Relaxed structures from a DFT study of hexafluoroacetylacetone (enol) adsorbed on bare C54-TiSi2(001)

They can include metastable forms and reference structures, such as a clean host or a free molecule. Learned potentials proposed many of the starting structures, and made any amorphous part.

A slab (5 C, 6 F, 2 H, 2 O, 64 Si and 32 Ti atoms), relaxed in r2SCAN+rVV10 with the first 48 atoms held:
111
Lattice="12.5473 0 0 -1.763 12.492 0 0 0 27" pbc="T T F"
Si 4.962 0.254 5
Ti 2.242 0.781 5
Si 12.07 1.307 5
Si 9.447 1.816 5
Ti 6.727 2.342 5
Si 4.008 2.869 5
Si 1.384 3.377 5
Ti 11.212 3.904 5
Si 8.493 4.43 5
Si 5.869 4.939 5
Ti 3.15 5.465 5
Si 0.43 5.992 5
Si 10.354 6.5 5
Ti 7.635 7.027 5
Si 4.915 7.553 5
Si 2.292 8.062 5
Ti -0.428 8.588 5
Si 9.4 9.115 5
Si 6.776 9.623 5
Ti 4.057 10.15 5
Si 1.337 10.676 5
Si -1.286 11.184 5
Ti 8.542 11.711 5
Si 5.822 12.238 5
Ti 0 0 7.127
Si 9.828 0.527 7.127
Si 7.204 1.035 7.127
Ti 4.485 1.562 7.127
Si 1.765 2.088 7.127
Si 11.689 2.596 7.127
Ti 8.97 3.123 7.127
Si 6.25 3.65 7.127
Si 3.627 4.158 7.127
Ti 0.907 4.684 7.127
Si 10.735 5.211 7.127
Si 8.112 5.719 7.127
Ti 5.392 6.246 7.127
Si 2.673 6.773 7.127
Si 0.049 7.281 7.127
Ti 9.877 7.808 7.127
Si 7.157 8.334 7.127
Si 4.534 8.842 7.127
Ti 1.815 9.369 7.127
Si -0.905 9.896 7.127
Si 9.019 10.404 7.127
Ti 6.299 10.931 7.127
Si 3.58 11.457 7.127
Si 0.956 11.965 7.127
Ti 6.253 0.011 9.247
Ti 2.7 3.126 9.241
Si 9.876 4.194 9.218
Ti -0.864 6.238 9.236
Si 8.954 6.776 9.246
Si 3.53 0.577 9.287
Si 0.919 1.065 9.275
Si 8.037 2.08 9.273
Si 5.428 2.553 9.291
Si -0.022 3.679 9.303
Ti 7.17 4.691 9.311
Si 4.48 5.174 9.258
Si 1.859 5.672 9.294
Si 6.305 7.293 9.264
Ti 3.615 7.81 9.349
Si 0.906 8.302 9.259
Si 10.829 8.791 9.299
Ti 8.072 9.376 9.3
Si 5.354 9.961 9.284
Si 2.713 10.441 9.256
Ti 0.021 10.928 9.341
Si 9.869 11.422 9.301
Si 7.223 11.988 9.274
Ti 10.775 1.534 9.409
Si 10.26 3.119 11.283
Si 8.604 7.946 11.329
Si 3.132 1.91 11.439
Ti 0.413 2.383 11.444
Si 7.711 3.293 11.373
Ti 5.013 3.862 11.398
Si -0.424 5.03 11.438
Ti 9.392 5.485 11.383
Si 6.657 6.158 11.398
Si 4.12 6.286 11.391
Ti 1.426 6.987 11.398
Si 11.251 7.418 11.434
Ti 5.792 8.633 11.356
Si 3.12 9.344 11.384
Si 0.586 9.442 11.364
Si 7.546 10.798 11.355
Ti 2.196 11.759 11.391
Si -0.561 12.399 11.374
Ti 8.52 0.812 11.477
Si 5.822 1.194 11.457
Si 2.272 4.321 11.455
Ti 10.391 10.073 11.543
Si 4.931 11.312 11.479
Si 11.236 0.02 11.606
O 9.518 1.118 13.435
O 10.234 10.104 13.45
C 10.756 0.344 13.576
F -0.312 2.292 13.58
H 9.055 1.19 14.283
C 11.756 1.199 14.334
C 9.323 10.449 14.318
C 8.698 11.638 14.408
F 8.446 8.276 14.609
F 0.289 0.517 14.676
H 7.956 11.759 15.192
C 8.971 9.328 15.277
F 11.24 1.777 15.428
F 10.063 8.88 15.914
F 8.074 9.689 16.208

A slab (5 C, 6 F, 2 H, 2 O, 64 Si and 32 Ti atoms), relaxed in r2SCAN+rVV10 with the first 48 atoms held:
111
Lattice="12.5473 0 0 -1.763 12.492 0 0 0 27" pbc="T T F"
Si 4.962 0.254 5
Ti 2.242 0.781 5
Si 12.07 1.307 5
Si 9.447 1.816 5
Ti 6.727 2.342 5
Si 4.008 2.869 5
Si 1.384 3.377 5
Ti 11.212 3.904 5
Si 8.493 4.43 5
Si 5.869 4.939 5
Ti 3.15 5.465 5
Si 0.43 5.992 5
Si 10.354 6.5 5
Ti 7.635 7.027 5
Si 4.915 7.553 5
Si 2.292 8.062 5
Ti -0.428 8.588 5
Si 9.4 9.115 5
Si 6.776 9.623 5
Ti 4.057 10.15 5
Si 1.337 10.676 5
Si -1.286 11.184 5
Ti 8.542 11.711 5
Si 5.822 12.238 5
Ti 0 0 7.127
Si 9.828 0.527 7.127
Si 7.204 1.035 7.127
Ti 4.485 1.562 7.127
Si 1.765 2.088 7.127
Si 11.689 2.596 7.127
Ti 8.97 3.123 7.127
Si 6.25 3.65 7.127
Si 3.627 4.158 7.127
Ti 0.907 4.684 7.127
Si 10.735 5.211 7.127
Si 8.112 5.719 7.127
Ti 5.392 6.246 7.127
Si 2.673 6.773 7.127
Si 0.049 7.281 7.127
Ti 9.877 7.808 7.127
Si 7.157 8.334 7.127
Si 4.534 8.842 7.127
Ti 1.815 9.369 7.127
Si -0.905 9.896 7.127
Si 9.019 10.404 7.127
Ti 6.299 10.931 7.127
Si 3.58 11.457 7.127
Si 0.956 11.965 7.127
Si 1.81 5.762 9.216
Ti 3.608 7.809 9.25
Si 0.892 8.317 9.24
Si 3.575 0.491 9.297
Si 0.904 1.063 9.265
Ti 10.741 1.565 9.33
Si 8.046 2.082 9.265
Si 5.416 2.595 9.276
Si -0.039 3.703 9.297
Si 9.885 4.183 9.265
Ti 7.182 4.691 9.319
Si 4.468 5.246 9.292
Ti 11.644 6.257 9.258
Si 8.928 6.809 9.293
Si 6.333 7.299 9.266
Si 10.818 8.821 9.288
Ti 8.106 9.365 9.25
Si 5.37 9.879 9.263
Si 2.767 10.371 9.292
Ti 0.024 10.932 9.314
Si 9.864 11.445 9.266
Si 7.236 11.914 9.284
Ti 4.518 12.487 9.317
Ti 2.708 3.099 9.412
Si 2.191 4.665 11.273
Si 0.534 9.459 11.319
Si -0.486 12.416 11.344
Si 11.26 0.117 11.399
Ti 8.567 0.752 11.375
Si 5.696 1.42 11.379
Ti 0.419 2.397 11.442
Si 10.257 3.038 11.392
Si 7.69 3.219 11.394
Ti 4.933 3.937 11.403
Si -0.43 5.013 11.431
Ti 9.369 5.499 11.405
Si 6.638 6.107 11.379
Si 4.075 6.532 11.422
Ti 1.365 7.038 11.396
Si 11.185 7.522 11.425
Ti 5.842 8.594 11.433
Si 3.15 9.056 11.406
Ti 10.377 10.139 11.402
Si 7.682 10.6 11.445
Si 5.097 11.091 11.358
Si 8.54 8.156 11.451
Ti 2.306 11.653 11.543
Si 3.173 1.619 11.596
O 1.455 2.746 13.407
O 2.097 11.679 13.443
C 2.681 1.955 13.557
F 4.211 3.865 13.567
C 3.693 2.793 14.32
H 1.029 2.895 14.264
C 1.186 12.049 14.301
C 2.356 0.762 14.387
F 0.154 9.941 14.557
F 4.751 2.085 14.684
H 1.604 0.898 15.159
C 0.775 10.931 15.242
F 3.175 3.391 15.404
F 1.842 10.382 15.837
F -0.071 11.332 16.202

A slab (5 C, 6 F, 2 H, 2 O, 64 Si and 32 Ti atoms), relaxed in r2SCAN+rVV10 with the first 48 atoms held:
111
Lattice="12.5473 0 0 -1.763 12.492 0 0 0 27" pbc="T T F"
Si 4.962 0.254 5
Ti 2.242 0.781 5
Si 12.07 1.307 5
Si 9.447 1.816 5
Ti 6.727 2.342 5
Si 4.008 2.869 5
Si 1.384 3.377 5
Ti 11.212 3.904 5
Si 8.493 4.43 5
Si 5.869 4.939 5
Ti 3.15 5.465 5
Si 0.43 5.992 5
Si 10.354 6.5 5
Ti 7.635 7.027 5
Si 4.915 7.553 5
Si 2.292 8.062 5
Ti -0.428 8.588 5
Si 9.4 9.115 5
Si 6.776 9.623 5
Ti 4.057 10.15 5
Si 1.337 10.676 5
Si -1.286 11.184 5
Ti 8.542 11.711 5
Si 5.822 12.238 5
Ti 0 0 7.127
Si 9.828 0.527 7.127
Si 7.204 1.035 7.127
Ti 4.485 1.562 7.127
Si 1.765 2.088 7.127
Si 11.689 2.596 7.127
Ti 8.97 3.123 7.127
Si 6.25 3.65 7.127
Si 3.627 4.158 7.127
Ti 0.907 4.684 7.127
Si 10.735 5.211 7.127
Si 8.112 5.719 7.127
Ti 5.392 6.246 7.127
Si 2.673 6.773 7.127
Si 0.049 7.281 7.127
Ti 9.877 7.808 7.127
Si 7.157 8.334 7.127
Si 4.534 8.842 7.127
Ti 1.815 9.369 7.127
Si -0.905 9.896 7.127
Si 9.019 10.404 7.127
Ti 6.299 10.931 7.127
Si 3.58 11.457 7.127
Si 0.956 11.965 7.127
Ti 6.266 0.002 9.238
Si 8.066 2.036 9.247
Ti 2.7 3.125 9.249
Si 6.294 7.321 9.247
Ti 8.096 9.367 9.25
Si 3.538 0.573 9.291
Si 0.925 1.053 9.253
Ti 10.762 1.555 9.315
Si 5.427 2.547 9.294
Si -0.028 3.67 9.257
Si 9.873 4.179 9.282
Ti 7.176 4.677 9.339
Si 4.497 5.178 9.258
Si 1.853 5.66 9.277
Si 8.94 6.801 9.314
Si 0.919 8.316 9.253
Si 10.81 8.81 9.278
Si 5.361 9.952 9.293
Si 2.719 10.455 9.252
Ti 0.02 10.938 9.316
Si 9.856 11.445 9.254
Si 7.24 11.923 9.289
Ti -0.874 6.256 9.432
Ti 3.6 7.818 9.35
Si 7.664 3.125 11.347
Si 6.633 6.211 11.338
Si 11.28 0.102 11.378
Ti 8.576 0.73 11.407
Ti 0.387 2.342 11.373
Si 10.244 3.001 11.378
Ti 4.993 3.856 11.393
Si -0.299 4.841 11.449
Si 4.144 6.287 11.378
Ti 1.531 7.031 11.357
Si 8.592 8.14 11.427
Ti 5.786 8.636 11.39
Si 0.529 9.443 11.36
Si 3.088 9.371 11.375
Ti 10.386 10.14 11.354
Si 7.637 10.6 11.415
Si 4.931 11.297 11.449
Ti 2.199 11.775 11.399
Si -0.502 12.394 11.37
Si 5.855 1.187 11.456
Si 3.101 1.939 11.455
Si 2.236 4.33 11.457
Ti 9.253 5.429 11.5
Si 11.285 7.651 11.666
O 9.142 5.531 13.436
O -0.71 5.479 13.471
C -0.973 6.922 13.599
F 1.419 7.069 13.578
H 10.997 5.026 13.683
C 9.286 6.481 14.344
C 0.27 7.413 14.306
C 10.415 7.195 14.482
F 0.291 8.735 14.454
F 6.976 6.926 14.578
H 10.493 7.959 15.242
C 8.105 6.651 15.266
F 0.471 6.863 15.501
F 7.867 5.521 15.955
F 8.288 7.641 16.15

The free adsorbate (5 C, 6 F, 2 H and 2 O atoms), relaxed in r2SCAN+rVV10:
15
pbc="F F F"
O 1.679 -0.872 0.04
C 0.491 -1.044 0.164
C -0.576 -0.062 0.047
C -0.427 1.251 -0.22
O -1.441 2.111 -0.318
C 0.909 1.964 -0.451
F 1.694 1.864 0.624
F 0.707 3.264 -0.687
F 1.546 1.454 -1.507
C -0.041 -2.466 0.495
F -0.707 -2.455 1.668
F -0.91 -2.875 -0.452
F 0.938 -3.351 0.576
H -1.587 -0.429 0.192
H -2.275 1.647 -0.171

A slab (5 C, 6 F, 2 H, 2 O, 64 Si and 32 Ti atoms), relaxed in rev-vdW-DF2 with the first 48 atoms held:
111
Lattice="12.6175 0 0 -1.7729 12.5619 0 0 0 27.1512" pbc="T T F"
Si 4.99 0.255 5.028
Ti 2.255 0.785 5.028
Si 12.138 1.314 5.028
Si 9.5 1.826 5.028
Ti 6.765 2.355 5.028
Si 4.03 2.885 5.028
Si 1.392 3.396 5.028
Ti 11.275 3.926 5.028
Si 8.541 4.455 5.028
Si 5.902 4.967 5.028
Ti 3.168 5.496 5.028
Si 0.432 6.026 5.028
Si 10.412 6.536 5.028
Ti 7.678 7.066 5.028
Si 4.942 7.595 5.028
Si 2.305 8.107 5.028
Ti -0.43 8.636 5.028
Si 9.453 9.166 5.028
Si 6.814 9.677 5.028
Ti 4.08 10.207 5.028
Si 1.344 10.736 5.028
Si -1.293 11.247 5.028
Ti 8.59 11.777 5.028
Si 5.855 12.306 5.028
Ti 0 0 7.167
Si 9.883 0.53 7.167
Si 7.244 1.041 7.167
Ti 4.51 1.571 7.167
Si 1.775 2.1 7.167
Si 11.755 2.611 7.167
Ti 9.02 3.141 7.167
Si 6.285 3.67 7.167
Si 3.647 4.181 7.167
Ti 0.912 4.71 7.167
Si 10.795 5.24 7.167
Si 8.157 5.751 7.167
Ti 5.422 6.281 7.167
Si 2.688 6.811 7.167
Si 0.049 7.322 7.167
Ti 9.932 7.852 7.167
Si 7.197 8.381 7.167
Si 4.559 8.892 7.167
Ti 1.825 9.421 7.167
Si -0.91 9.951 7.167
Si 9.069 10.462 7.167
Ti 6.334 10.992 7.167
Si 3.6 11.521 7.167
Si 0.961 12.032 7.167
Ti 6.288 0.009 9.3
Si 3.557 0.575 9.335
Si 0.918 1.061 9.329
Si 8.087 2.099 9.327
Si 5.451 2.57 9.341
Ti 2.716 3.143 9.297
Si 9.924 4.212 9.271
Si 4.509 5.211 9.311
Si 1.861 5.709 9.342
Ti -0.872 6.274 9.289
Si 9.011 6.816 9.297
Si 6.332 7.333 9.314
Si 0.916 8.355 9.311
Si 10.883 8.844 9.348
Ti 8.118 9.429 9.349
Si 5.392 10.013 9.332
Si 2.726 10.492 9.308
Si 9.931 11.483 9.347
Si 7.257 12.054 9.326
Si -0.012 3.698 9.35
Ti 7.209 4.718 9.358
Ti 3.634 7.854 9.391
Ti 0.022 10.99 9.383
Ti 10.836 1.541 9.461
Si 10.317 3.127 11.353
Si 7.742 3.325 11.444
Ti 5.028 3.891 11.449
Ti 9.449 5.516 11.432
Si 8.645 7.996 11.397
Ti 5.836 8.68 11.413
Si 3.141 9.369 11.448
Si 0.579 9.515 11.431
Si 7.608 10.859 11.421
Ti 2.218 11.816 11.443
Si -0.554 12.45 11.444
Ti 8.564 0.817 11.522
Si 5.848 1.213 11.519
Si 3.163 1.896 11.496
Ti 0.419 2.389 11.488
Si 2.264 4.363 11.514
Si -0.416 5.05 11.499
Si 6.699 6.179 11.461
Si 4.135 6.348 11.457
Ti 1.426 7.035 11.451
Si 11.305 7.473 11.496
Si 4.974 11.358 11.535
Ti 10.446 10.138 11.592
Si 11.304 0.035 11.668
O 9.572 1.14 13.488
O 10.264 10.166 13.502
C 10.809 0.357 13.645
F -0.313 2.311 13.655
H 9.093 1.221 14.339
C 11.814 1.209 14.412
C 9.352 10.515 14.379
C 8.728 11.713 14.467
F 8.443 8.337 14.681
F 0.282 0.515 14.76
C 8.996 9.392 15.346
H 7.979 11.838 15.254
F 11.296 1.794 15.517
F 10.099 8.926 15.976
F 8.107 9.769 16.296

A slab (5 C, 6 F, 2 H, 2 O, 64 Si and 32 Ti atoms), relaxed in vdW-DF2 with the first 48 atoms held:
111
Lattice="12.8861 0 0 -1.8106 12.8293 0 0 0 27.729" pbc="T T F"
Si 5.096 0.261 5.135
Ti 2.303 0.802 5.135
Si 12.396 1.342 5.135
Si 9.702 1.865 5.135
Ti 6.909 2.405 5.135
Si 4.116 2.946 5.135
Si 1.421 3.468 5.135
Ti 11.515 4.009 5.135
Si 8.722 4.55 5.135
Si 6.028 5.072 5.135
Ti 3.235 5.613 5.135
Si 0.442 6.154 5.135
Si 10.634 6.676 5.135
Ti 7.841 7.217 5.135
Si 5.048 7.757 5.135
Si 2.354 8.28 5.135
Ti -0.44 8.82 5.135
Si 9.654 9.361 5.135
Si 6.959 9.883 5.135
Ti 4.166 10.424 5.135
Si 1.373 10.964 5.135
Si -1.321 11.486 5.135
Ti 8.773 12.027 5.135
Si 5.979 12.568 5.135
Ti 0 0 7.319
Si 10.093 0.541 7.319
Si 7.399 1.063 7.319
Ti 4.606 1.604 7.319
Si 1.813 2.144 7.319
Si 12.005 2.666 7.319
Ti 9.212 3.207 7.319
Si 6.419 3.749 7.319
Si 3.725 4.27 7.319
Ti 0.931 4.811 7.319
Si 11.025 5.352 7.319
Si 8.331 5.873 7.319
Ti 5.538 6.415 7.319
Si 2.745 6.956 7.319
Si 0.05 7.478 7.319
Ti 10.144 8.019 7.319
Si 7.35 8.559 7.319
Si 4.656 9.081 7.319
Ti 1.864 9.622 7.319
Si -0.929 10.163 7.319
Si 9.262 10.685 7.319
Ti 6.469 11.226 7.319
Si 3.677 11.766 7.319
Si 0.982 12.288 7.319
Si 5.588 2.614 9.443
Si 10.123 4.29 9.431
Si 4.688 5.243 9.449
Si 3.683 0.566 9.497
Si 0.956 1.072 9.53
Si 1.798 5.911 9.465
Ti 11.972 6.421 9.457
Si 9.175 6.96 9.491
Si 6.482 7.433 9.535
Si 0.924 8.587 9.477
Si 11.113 9.033 9.527
Ti 8.309 9.636 9.539
Si 5.534 10.218 9.499
Si 2.843 10.612 9.506
Si 10.167 11.725 9.51
Si 7.406 12.342 9.509
Ti 11.094 1.571 9.64
Si 8.243 2.192 9.574
Ti 2.774 3.227 9.598
Si 0.049 3.848 9.638
Ti 7.344 4.852 9.571
Ti 3.748 7.987 9.561
Ti 0.03 11.227 9.554
Ti 4.636 12.825 9.552
Si 3.263 5.622 11.447
Si 10.616 3.267 11.535
Ti 5.241 3.812 11.615
Ti 9.676 5.636 11.596
Ti 1.275 7.231 11.619
Si 8.722 8.046 11.62
Ti 6.117 8.901 11.606
Si 0.668 9.745 11.646
Si 7.872 11.165 11.581
Ti 2.332 11.974 11.586
Ti 8.741 0.86 11.735
Si 3.282 1.598 11.689
Ti 0.419 2.415 11.7
Si 8.048 3.491 11.723
Si 11.396 7.655 11.667
Si 3.203 9.411 11.671
Si -0.569 12.704 11.663
Si -0.501 5.228 11.818
Si 5.816 6.328 11.751
Ti 10.704 10.38 11.763
Si 5.132 11.312 11.821
Si 11.592 0.006 11.94
Si 6.175 0.66 12.195
Si 2.688 3.602 12.681
O 10.44 10.324 13.705
O 9.792 1.078 13.759
C 11.079 0.306 13.938
F 12.477 2.348 13.933
H 9.307 1.152 14.603
C 9.582 10.706 14.638
C 12.04 1.213 14.709
C 8.992 11.919 14.773
F 8.574 8.552 14.972
F 0.294 0.57 15.061
C 9.245 9.577 15.618
H 8.307 12.054 15.604
F 11.498 1.78 15.833
F 10.378 9.028 16.158
F 8.444 9.976 16.659

A slab (5 C, 6 F, 2 H, 2 O, 64 Si and 32 Ti atoms), relaxed in optB88-vdW with the first 48 atoms held:
111
Lattice="12.6778 0 0 -1.7814 12.6219 0 0 0 27.2808" pbc="T T F"
Si 5.014 0.257 5.052
Ti 2.265 0.789 5.052
Si 12.195 1.321 5.052
Si 9.545 1.835 5.052
Ti 6.797 2.366 5.052
Si 4.05 2.899 5.052
Si 1.398 3.412 5.052
Ti 11.329 3.945 5.052
Si 8.581 4.476 5.052
Si 5.93 4.99 5.052
Ti 3.183 5.522 5.052
Si 0.434 6.054 5.052
Si 10.462 6.568 5.052
Ti 7.714 7.1 5.052
Si 4.966 7.632 5.052
Si 2.316 8.146 5.052
Ti -0.433 8.677 5.052
Si 9.498 9.21 5.052
Si 6.847 9.723 5.052
Ti 4.099 10.256 5.052
Si 1.351 10.787 5.052
Si -1.299 11.3 5.052
Ti 8.631 11.833 5.052
Si 5.883 12.365 5.052
Ti 0 0 7.201
Si 9.93 0.532 7.201
Si 7.279 1.046 7.201
Ti 4.532 1.578 7.201
Si 1.783 2.11 7.201
Si 11.811 2.623 7.201
Ti 9.063 3.156 7.201
Si 6.315 3.688 7.201
Si 3.665 4.201 7.201
Ti 0.916 4.733 7.201
Si 10.847 5.265 7.201
Si 8.196 5.779 7.201
Ti 5.448 6.311 7.201
Si 2.701 6.843 7.201
Si 0.049 7.357 7.201
Ti 9.98 7.889 7.201
Si 7.231 8.421 7.201
Si 4.581 8.934 7.201
Ti 1.834 9.466 7.201
Si -0.914 9.999 7.201
Si 9.113 10.512 7.201
Ti 6.364 11.045 7.201
Si 3.617 11.576 7.201
Si 0.966 12.089 7.201
Ti 6.318 0.01 9.334
Ti 2.729 3.156 9.328
Si 9.971 4.229 9.308
Ti -0.874 6.302 9.322
Si 9.057 6.849 9.333
Si 2.733 10.546 9.348
Si 3.569 0.589 9.379
Si 0.92 1.067 9.37
Si 8.126 2.106 9.366
Si 5.479 2.571 9.384
Si -0.01 3.721 9.396
Ti 7.242 4.743 9.411
Si 4.536 5.231 9.35
Si 1.87 5.724 9.385
Si 6.355 7.369 9.354
Ti 3.651 7.892 9.444
Si 0.925 8.394 9.353
Si 10.941 8.876 9.392
Ti 8.155 9.476 9.396
Si 5.417 10.07 9.367
Ti 0.022 11.04 9.434
Si 9.982 11.536 9.382
Si 7.291 12.116 9.363
Ti 10.888 1.548 9.507
Si 10.367 3.155 11.398
Si 8.697 8.021 11.436
Ti 5.852 8.734 11.437
Ti 0.412 2.4 11.528
Si 7.799 3.323 11.488
Ti 5.073 3.902 11.48
Ti 9.487 5.543 11.464
Si 6.712 6.246 11.515
Si 4.151 6.34 11.51
Ti 1.44 7.058 11.483
Si 3.15 9.446 11.499
Si 0.595 9.537 11.486
Si 7.633 10.926 11.459
Ti 2.213 11.881 11.476
Si -0.569 12.522 11.491
Ti 8.614 0.824 11.564
Si 5.889 1.169 11.595
Si 3.171 1.943 11.567
Si 2.296 4.335 11.59
Si -0.428 5.092 11.557
Si 11.362 7.485 11.555
Ti 10.501 10.188 11.626
Si 4.994 11.433 11.601
Si 11.361 0.018 11.721
O 9.625 1.127 13.541
O 10.305 10.205 13.54
C 10.868 0.342 13.697
F 12.35 2.308 13.701
H 9.149 1.208 14.39
C 9.396 10.557 14.42
C 11.868 1.201 14.461
C 8.781 11.757 14.52
F 8.42 8.403 14.691
F 0.284 0.514 14.806
H 8.037 11.881 15.309
C 9.025 9.425 15.371
F 11.351 1.783 15.57
F 10.123 8.905 15.966
F 8.167 9.807 16.348

The free adsorbate (5 C, 6 F, 2 H and 2 O atoms), relaxed in optB88-vdW:
15
pbc="F F F"
O 1.134 1.587 -0.78
C 1.184 0.413 -0.376
C 0.052 -0.322 0.103
C -1.162 0.31 0.114
O -1.358 1.549 -0.286
C -2.44 -0.362 0.596
F -2.208 -1.631 0.996
F -3.359 -0.394 -0.393
F -2.968 0.318 1.637
C 2.548 -0.319 -0.377
F 2.469 -1.448 -1.128
F 3.53 0.447 -0.862
F 2.874 -0.691 0.889
H 0.149 -1.343 0.446
H -0.443 1.887 -0.581

A slab (64 Si and 32 Ti atoms), relaxed in vdW-DF2 with the first 48 atoms held:
96
Lattice="12.8861 0 0 -1.8106 12.8293 0 0 0 27.729" pbc="T T F"
Si 5.096 0.261 5.135
Ti 2.303 0.802 5.135
Si 12.396 1.342 5.135
Si 9.702 1.865 5.135
Ti 6.909 2.405 5.135
Si 4.116 2.946 5.135
Si 1.421 3.468 5.135
Ti 11.515 4.009 5.135
Si 8.722 4.55 5.135
Si 6.028 5.072 5.135
Ti 3.235 5.613 5.135
Si 0.442 6.154 5.135
Si 10.634 6.676 5.135
Ti 7.841 7.217 5.135
Si 5.048 7.757 5.135
Si 2.354 8.28 5.135
Ti -0.44 8.82 5.135
Si 9.654 9.361 5.135
Si 6.959 9.883 5.135
Ti 4.166 10.424 5.135
Si 1.373 10.964 5.135
Si -1.321 11.486 5.135
Ti 8.773 12.027 5.135
Si 5.979 12.568 5.135
Ti 0 0 7.319
Si 10.093 0.541 7.319
Si 7.399 1.063 7.319
Ti 4.606 1.604 7.319
Si 1.813 2.144 7.319
Si 12.005 2.666 7.319
Ti 9.212 3.207 7.319
Si 6.419 3.749 7.319
Si 3.725 4.27 7.319
Ti 0.931 4.811 7.319
Si 11.025 5.352 7.319
Si 8.331 5.873 7.319
Ti 5.538 6.415 7.319
Si 2.745 6.956 7.319
Si 0.05 7.478 7.319
Ti 10.144 8.019 7.319
Si 7.35 8.559 7.319
Si 4.656 9.081 7.319
Ti 1.864 9.622 7.319
Si -0.929 10.163 7.319
Si 9.262 10.685 7.319
Ti 6.469 11.226 7.319
Si 3.677 11.766 7.319
Si 0.982 12.288 7.319
Si 3.624 0.561 9.49
Si 0.974 1.1 9.545
Si 5.601 2.663 9.491
Si -0.002 3.747 9.492
Si 10.21 4.235 9.506
Si 4.668 5.305 9.468
Si 1.782 5.878 9.475
Ti -0.897 6.414 9.543
Si 9.229 6.951 9.469
Ti 3.701 8.011 9.52
Si 0.897 8.582 9.489
Si 11.09 9.003 9.491
Ti 8.301 9.623 9.544
Si 5.537 10.222 9.485
Si 2.813 10.613 9.511
Si 10.146 11.767 9.485
Si 7.377 12.303 9.525
Ti 6.421 0.014 9.584
Ti 11.066 1.575 9.55
Si 8.195 2.16 9.564
Ti 2.756 3.23 9.581
Ti 7.373 4.839 9.579
Si 6.422 7.457 9.563
Ti 0.015 11.239 9.564
Si 3.229 5.6 11.419
Si 4.449 1.711 11.523
Ti 10.684 10.381 11.546
Ti 0.303 2.454 11.638
Ti 9.618 5.574 11.584
Ti 1.27 7.226 11.608
Si 8.751 8.038 11.61
Ti 6.15 8.966 11.608
Ti 2.268 11.957 11.608
Si 11.761 0.035 11.693
Ti 8.749 0.795 11.671
Si 10.46 3.084 11.69
Ti 5.319 4.1 11.657
Si 3.131 9.372 11.664
Si 0.604 9.765 11.658
Si 4.886 11.195 11.73
Si 7.92 11.154 11.663
Si 1.399 0.032 11.766
Si 8.011 3.348 11.771
Si 6.672 6.408 11.789
Si 11.296 7.817 11.836
Si -0.704 5.668 12.2
Si 2.766 3.338 12.352
Si 6.273 0.488 12.597
